Relaxed structures: I41/amd Sn(100) on Pm-3m PrHg(110)

8 cells of Sn(100) on 7 of PrHg(110), with [01-1] along [1-11]; the film is strained by +1.4% and −4.0% in the plane and +0.7% along its normal. The learned potential PET-MAD placed the film on the substrate, for up to three pairs of terminations. DFT then relaxed up to 6 Å on each side of the interface, with the rest of the substrate held and the rest of the film rigid, and the same atoms of each slab alone.

The interface (Hg35Pr35Sn64), relaxed in r2SCAN+rVV10:
134
Lattice="3.8251 5.4096 0 -19.1256 10.8191 0 0 0 35.84" pbc="T T F"
Pr -7.654 5.393 6.62
Pr -3.828 5.393 6.62
Pr -0.003 5.393 6.62
Pr -15.304 10.802 6.62
Pr -11.479 10.802 6.62
Pr -7.654 10.802 6.62
Pr -15.304 16.212 6.62
Hg -1.915 2.689 6.809
Hg -13.391 8.098 6.809
Hg -9.566 8.098 6.809
Hg -5.741 8.098 6.809
Hg -1.915 8.098 6.809
Hg -17.216 13.508 6.809
Hg -13.391 13.508 6.809
Hg -9.555 5.41 9.294
Hg -5.73 5.41 9.294
Hg -1.905 5.41 9.294
Hg 1.92 5.41 9.294
Hg -17.205 10.82 9.294
Hg -13.38 10.82 9.294
Hg -9.555 10.82 9.294
Pr -3.823 2.701 9.535
Pr 0.002 2.701 9.535
Pr -11.473 8.111 9.535
Pr -7.648 8.111 9.535
Pr -3.823 8.111 9.535
Pr -15.298 13.521 9.535
Pr -11.473 13.521 9.535
Pr 0 0 12.25
Hg -1.913 2.705 12.25
Hg 1.913 2.705 12.25
Pr -7.65 5.41 12.25
Pr -3.825 5.41 12.25
Pr 0 5.41 12.25
Hg -13.388 8.114 12.25
Hg -9.563 8.114 12.25
Hg -5.738 8.114 12.25
Hg -1.913 8.114 12.25
Pr -15.3 10.819 12.25
Pr -11.475 10.819 12.25
Pr -7.65 10.819 12.25
Hg -13.388 13.524 12.25
Pr 0.073 2.78 14.84
Pr -3.806 2.881 14.919
Pr -3.904 7.88 14.917
Pr -7.753 8.123 14.895
Pr -11.472 13.583 14.947
Hg 1.92 5.555 15.021
Pr -11.504 8.048 14.957
Hg -5.703 10.728 14.95
Hg -9.685 10.815 14.965
Hg -13.354 10.854 14.958
Hg -17.111 10.955 14.994
Pr -15.207 13.645 14.955
Hg -6 5.329 15.199
Hg -1.731 5.475 15.293
Hg 1.787 2.836 17.433
Hg -1.6 2.915 17.378
Hg -6.037 7.806 17.409
Hg -1.956 8.006 17.393
Hg -9.453 7.955 17.547
Hg -13.639 8.07 17.538
Hg -13.026 13.594 17.614
Pr -18.857 10.709 17.819
Pr -7.845 10.869 17.751
Pr -15.194 11.19 17.836
Pr -8.002 5.045 17.896
Pr -11.523 10.547 17.878
Pr -3.912 5.324 18.024
Pr 0.325 5.73 17.96
Sn -2.471 2.651 20.166
Sn -11.84 7.909 20.191
Sn -5.071 7.889 20.197
Sn -1.533 7.082 20.256
Sn -17.743 12.541 20.274
Sn -14.859 13.414 20.275
Sn -7.986 7.285 20.415
Sn -9.506 9.876 20.418
Sn -10.974 12.629 20.425
Sn -16.383 9.827 20.49
Sn -13.398 10.604 20.518
Sn -6.513 4.444 20.605
Sn 2.704 5.25 20.643
Sn -6.441 10.624 20.56
Sn -0.136 4.301 20.814
Sn -3.728 5.271 21.123
Sn -1.874 1.624 23.147
Sn -11.478 7.228 23.207
Sn -14.318 12.56 23.194
Sn 1.008 2.488 23.331
Sn -4.811 7.204 23.329
Sn -1.879 7.884 23.274
Sn -16.676 10.641 23.31
Sn -9.945 10.643 23.26
Sn -7.087 5.236 23.409
Sn -8.521 7.926 23.384
Sn -12.907 9.879 23.364
Sn -6.204 9.896 23.385
Sn -11.391 13.334 23.427
Sn -0.447 5.274 23.531
Sn -15.759 15.179 23.474
Sn -3.268 4.189 23.7
Sn -2.381 2.632 26.349
Sn -3.816 5.337 26.349
Sn 2.878 5.337 26.349
Sn -11.944 8.042 26.349
Sn -5.25 8.042 26.349
Sn -13.379 10.747 26.349
Sn -6.685 10.747 26.349
Sn -14.813 13.451 26.349
Sn -6.644 4.367 26.35
Sn 0.05 4.367 26.35
Sn -8.078 7.071 26.35
Sn -1.384 7.071 26.35
Sn -16.206 9.776 26.35
Sn -9.512 9.776 26.35
Sn -17.641 12.481 26.35
Sn -10.947 12.481 26.35
Sn -1.825 1.574 29.154
Sn 0.892 2.751 29.151
Sn -3.26 4.279 29.154
Sn -7.237 5.456 29.151
Sn -0.543 5.456 29.151
Sn -11.388 6.983 29.154
Sn -4.694 6.983 29.154
Sn -8.671 8.16 29.151
Sn -1.977 8.16 29.151
Sn -12.822 9.688 29.154
Sn -6.128 9.688 29.154
Sn -16.799 10.865 29.151
Sn -10.105 10.865 29.151
Sn -14.257 12.393 29.154
Sn -11.54 13.57 29.151
Sn -15.691 15.098 29.154

The strained slab of I41/amd Sn(100) alone (Sn64), relaxed in r2SCAN+rVV10:
64
Lattice="3.8251 5.4096 0 -19.1256 10.8191 0 0 0 21.6" pbc="T T F"
Sn -2.49 2.823 6.565
Sn -6.561 4.19 6.561
Sn 0.133 4.191 6.561
Sn -3.924 5.527 6.566
Sn 2.77 5.528 6.567
Sn -7.995 6.895 6.56
Sn -1.302 6.895 6.562
Sn -12.052 8.232 6.564
Sn -5.359 8.232 6.567
Sn -16.124 9.601 6.56
Sn -9.43 9.6 6.562
Sn -13.486 10.937 6.565
Sn -6.793 10.937 6.566
Sn -17.558 12.306 6.559
Sn -10.864 12.305 6.562
Sn -14.921 13.642 6.567
Sn -1.829 1.594 9.317
Sn 0.92 2.716 9.313
Sn -3.264 4.298 9.317
Sn -7.209 5.421 9.313
Sn -0.514 5.421 9.314
Sn -11.393 7.004 9.316
Sn -4.699 7.003 9.318
Sn -8.643 8.125 9.313
Sn -1.949 8.127 9.314
Sn -12.828 9.708 9.317
Sn -6.134 9.708 9.319
Sn -16.771 10.83 9.313
Sn -10.078 10.83 9.316
Sn -14.262 12.413 9.319
Sn -11.512 13.535 9.315
Sn -15.696 15.118 9.319
Sn -2.383 2.633 12.281
Sn -6.645 4.367 12.282
Sn 0.049 4.367 12.282
Sn -3.817 5.337 12.281
Sn 2.877 5.337 12.281
Sn -8.079 7.072 12.282
Sn -1.385 7.072 12.282
Sn -11.945 8.042 12.281
Sn -5.252 8.042 12.281
Sn -16.208 9.777 12.282
Sn -9.514 9.777 12.282
Sn -13.38 10.747 12.281
Sn -6.686 10.747 12.281
Sn -17.642 12.481 12.282
Sn -10.948 12.481 12.282
Sn -14.814 13.452 12.281
Sn -1.827 1.574 15.086
Sn 0.891 2.751 15.084
Sn -3.261 4.279 15.086
Sn -7.238 5.456 15.084
Sn -0.544 5.456 15.084
Sn -11.389 6.984 15.086
Sn -4.695 6.984 15.086
Sn -8.672 8.161 15.084
Sn -1.978 8.161 15.084
Sn -12.824 9.688 15.086
Sn -6.13 9.688 15.086
Sn -16.801 10.866 15.084
Sn -10.107 10.866 15.084
Sn -14.258 12.393 15.086
Sn -11.541 13.57 15.084
Sn -15.693 15.098 15.086
